Relaxed surfaces of RbCa6Nb16O32 (P2)

Miller indices refer to the conventional cell with roughly a = 24.8 Å, b = 5.9 Å, c = 5.1 Å, beta = 90.2°. A slab's termination, or an adsorbate's site, needn't be the most stable one. Unless it was free, the lattice is the bulk crystal's, which may come from another functional.

A (12-1) slab (30 Ca, 80 Nb, 160 O and 5 Rb atoms), relaxed in r2SCAN with the first 101 atoms held:
275
Lattice="11.7844 0 0 -4.5422 25.0464 0 0 0 29.2134" pbc="T T F"
Ca 6.822 6.056 12.432
O -0.441 17.514 12.427
O 2.497 17.508 12.416
O 5.476 17.598 12.447
O 8.382 17.584 12.367
O -0.448 15.062 12.66
O 2.494 15.063 12.685
O 5.472 15.1 12.684
O 8.397 15.081 12.669
O -2.016 23.486 12.716
O 0.916 23.483 12.693
O 6.784 23.548 12.666
O 3.88 23.556 12.74
O 6.783 20.9 12.945
Ca 6.818 0.168 13.044
Ca 10.105 6.117 13.014
O 3.879 20.907 13.017
O -2.017 20.966 12.977
O 0.919 20.964 12.959
Nb -0.405 9.107 13.299
Nb 2.535 9.104 13.271
Nb 5.435 9.115 13.279
Nb 8.399 9.102 13.32
Nb -1.923 16.341 13.418
Nb 1.002 16.339 13.398
Nb 3.979 16.326 13.365
Nb 6.951 16.347 13.398
Ca 10.108 0.23 13.639
O -0.32 4.481 13.724
O 2.616 4.479 13.706
O 5.6 4.545 13.738
O 8.504 4.537 13.666
Ca 2.278 19.327 13.667
O 8.503 1.889 13.943
O 5.599 1.897 14.017
O -0.317 1.961 13.99
O 2.615 1.959 13.967
O 3.989 10.349 14.039
O 1.056 10.383 14.007
O 6.931 10.363 14.011
O 9.871 10.38 13.998
O 6.904 7.852 14.241
O 1.043 7.936 14.259
O 4.008 7.855 14.317
O 9.888 7.933 14.273
Ca 5.56 19.388 14.25
Nb -2.026 22.399 14.518
Nb 0.895 22.401 14.521
Nb 3.855 22.404 14.545
Nb 6.816 22.4 14.525
Rb 8.38 12.852 14.579
Nb 1.139 3.31 14.69
Nb 4.099 3.306 14.671
Nb 7.059 3.309 14.694
Nb 9.981 3.311 14.697
O -1.932 17.773 14.948
O 3.954 17.85 14.899
Ca 2.393 6.322 14.964
O 6.915 17.779 14.959
O 1.047 17.863 14.979
O -1.935 15.328 15.217
O 3.968 15.347 15.201
O 6.908 15.328 15.192
O 1.043 15.365 15.216
O -3.513 23.749 15.225
O 2.356 23.813 15.198
O 5.339 23.751 15.248
O -0.548 23.821 15.272
Ca 5.677 6.383 15.546
O -3.51 21.229 15.491
O -0.55 21.173 15.549
O 2.355 21.165 15.477
O 5.339 21.231 15.509
Ca 2.389 0.433 15.576
Nb 1.007 9.38 15.811
Nb 6.951 9.373 15.831
Nb 9.891 9.37 15.803
Nb 3.97 9.367 15.852
Nb -0.45 16.591 15.897
Nb 2.522 16.612 15.93
Nb 8.358 16.604 15.931
Nb 5.433 16.606 15.95
Ca 5.679 0.496 16.171
O 9.972 4.744 16.238
O 4.076 4.803 16.198
Ca -2.15 19.593 16.199
O 7.036 4.746 16.256
O 1.171 4.81 16.27
O 1.17 2.162 16.549
O 4.074 2.154 16.476
O 7.039 2.226 16.522
O 9.971 2.224 16.499
O 2.502 10.628 16.543
O 5.442 10.645 16.53
O 8.412 10.648 16.539
O -0.44 10.614 16.571
O -0.421 8.121 16.849
O 2.475 8.118 16.773
O 5.459 8.198 16.805
O 8.399 8.201 16.791
Ca 1.131 19.654 16.782
O 6.828 8.934 7.002
O 9.863 9.199 7.098
Ca 7.047 5.428 8.195
Nb 8.357 8.666 8.208
Nb 5.411 8.669 8.266
Nb -0.486 8.816 8.315
Nb 2.6 8.7 8.366
O 1.008 9.952 8.711
Ca 2.52 24.903 8.717
O 5.628 3.948 8.772
O -0.343 3.953 8.786
O 8.497 3.967 8.785
O 2.665 3.98 8.86
O 4.017 9.991 8.931
O 5.635 1.433 9.042
O 11.443 1.484 9.036
O 8.499 1.435 9.052
O 2.658 1.455 9.122
O 1.071 7.432 9.125
O 6.94 7.423 9.135
O 9.888 7.478 9.059
O 3.974 7.436 9.151
Nb 1.168 2.786 9.572
Nb 4.123 2.773 9.601
Nb 9.991 2.784 9.593
Nb 6.847 21.847 9.57
Nb -2.025 21.858 9.578
Nb 0.885 21.868 9.56
Nb 3.925 21.853 9.55
Nb 7.055 2.77 9.671
Rb 5.888 12.23 9.7
Ca -0.542 5.803 9.897
O 6.861 17.118 9.999
O -1.843 17.198 10.082
O -0.535 23.216 10.142
O 5.341 23.213 10.107
O 6.987 14.635 10.2
O -1.955 14.687 10.22
O 1.188 16.639 10.164
O 3.89 16.653 10.225
O 2.411 23.215 10.18
O -3.468 23.301 10.181
Ca 2.83 5.778 10.263
O 4.09 14.208 10.335
Ca 2.525 18.336 10.339
O 0.974 14.203 10.354
O 2.406 20.643 10.356
O 5.358 20.626 10.408
O -0.545 20.655 10.429
O -3.463 20.579 10.475
Ca 6.72 25.002 10.547
Nb 2.516 15.122 10.694
Nb 1.033 8.882 10.797
Nb 4.026 8.916 10.794
Nb 6.974 8.868 10.76
Nb 9.873 8.857 10.766
Nb -0.598 15.823 10.775
Nb 5.627 15.769 10.783
Nb 8.412 15.998 10.834
Ca 2.818 0 10.862
O 1.153 4.26 11.143
O 4.11 4.199 11.199
O 7.046 4.21 11.204
O 10.029 4.277 11.213
Ca 6.762 18.955 11.188
O 1.148 1.655 11.414
O 4.108 1.717 11.461
O 7.049 1.709 11.473
O 10.027 1.657 11.493
O -0.447 10.129 11.472
O 8.421 10.119 11.487
O 2.482 10.168 11.47
O 5.516 10.165 11.48
Ca -1.747 19.023 11.517
O -0.439 7.581 11.666
O 8.44 7.576 11.745
O 2.523 7.684 11.667
O 5.463 7.681 11.689
Nb -3.491 22.133 12.022
Nb -0.539 22.132 12.032
Nb 2.403 22.128 11.982
Nb 5.321 22.126 12.013
Nb 8.538 3.047 12.149
Nb 2.621 3.048 12.167
Nb 5.558 3.046 12.169
Nb -0.292 3.052 12.161
Rb 0.563 12.503 12.483
Rb 3.585 13.163 16.587
Nb 2.396 22.659 17.048
Nb -3.54 22.657 17.054
Nb -0.584 22.662 17.066
Nb 5.332 22.654 17.051
Nb -0.338 3.577 17.194
Nb 2.634 3.584 17.202
Nb 5.552 3.583 17.233
Nb 8.494 3.577 17.183
O 2.49 18.04 17.542
O -0.467 18.104 17.453
O 8.395 18.115 17.533
O 5.413 18.044 17.562
Ca 9.701 6.683 17.701
O 2.493 15.537 17.724
O 5.399 15.545 17.742
O -0.451 15.578 17.722
O 8.389 15.603 17.75
O 0.906 23.998 17.746
O -2.073 24.051 17.723
O 3.846 23.985 17.758
O 6.803 24.05 17.804
Ca 1.201 6.766 18.04
O -2.075 21.433 17.998
O 0.906 21.494 18.012
O 3.844 21.502 18.021
O 6.795 21.445 18.077
Ca 9.677 0.659 18.354
Nb -0.444 9.688 18.386
Nb 8.55 9.889 18.422
Nb 1.025 16.823 18.448
Nb 3.949 16.807 18.431
Nb 6.882 16.826 18.449
Nb -1.925 16.851 18.42
Nb 2.335 9.993 18.462
Nb 5.473 10.609 18.524
Ca 1.235 0.706 18.67
O -0.365 5.132 18.741
O 2.598 5.087 18.808
O 8.5 5.053 18.786
O 3.901 11.542 18.832
O 7.039 11.483 18.844
O 5.548 5.071 18.859
Ca 5.409 7.385 18.884
O -0.361 2.409 19.034
O 5.544 2.496 19.035
O 4.077 9.097 19.014
O 6.791 9.052 19.022
O -1.852 11.001 19.027
O 0.956 11.104 19.022
Ca 5.07 19.897 19.015
O 2.614 2.498 19.108
O 8.49 2.493 19.073
O 9.798 8.502 19.129
O 1.119 8.61 19.233
Rb -0.613 13.366 19.332
Ca -3.345 19.928 19.27
Nb 0.898 22.929 19.548
Nb 1.108 3.863 19.644
Nb 9.981 3.851 19.637
Nb -2.037 22.92 19.624
Nb 3.829 22.928 19.617
Nb 6.784 22.92 19.646
Nb 7.069 3.843 19.655
Nb 4.031 3.858 19.665
O 1.02 18.205 20.1
O 3.948 18.17 20.14
O -1.925 18.304 20.124
O 6.881 18.323 20.073
O 5.294 24.249 20.095
O -3.49 24.222 20.179
O -0.546 24.267 20.165
O 2.318 24.263 20.183
O -1.952 15.753 20.273
O 1.045 15.717 20.436
O 6.87 15.751 20.356
O -0.541 21.736 20.428
O 2.324 21.739 20.435
O 5.286 21.725 20.362
O -3.489 21.755 20.43
Ca 5.435 0.799 20.491
Nb 2.525 16.891 20.926
Nb 5.462 16.944 20.941
Nb -0.543 17.025 20.9
Nb 8.404 17.049 20.91
Ca 0.9 20.239 20.977
O 3.996 16.423 22.116
